Relaxed crystal structures

V5Si3O (P63/mcm), relaxed in PBE:
{"group": "P6_3/mcm", "cell": {"a": 7.138, "c": 4.901}, "sites": [["V", "4d", "1/3", "2/3", 0], ["V", "6g", 0.2365, 0, 0.25], ["Si", "6g", 0.5923, 0, 0.25], ["O", "2b", 0, 0, 0]]}

NbSiO4 (I41/amd), relaxed in PBE:
{"group": "I4_1/amd", "origin": 2, "cell": {"a": 6.671, "c": 5.891}, "sites": [["Nb", "4a", 0, 0.75, 0.125], ["Si", "4b", 0, 0.25, 0.375], ["O", "16h", 0, 0.0705, 0.1861]]}

TiSiO4 (I41/amd), no spin, relaxed in PBE:
{"group": "I4_1/amd", "origin": 2, "cell": {"a": 6.334, "c": 5.945}, "sites": [["Ti", "4a", 0, 0.75, 0.125], ["Si", "4b", 0, 0.25, 0.375], ["O", "16h", 0, 0.0588, 0.1906]]}
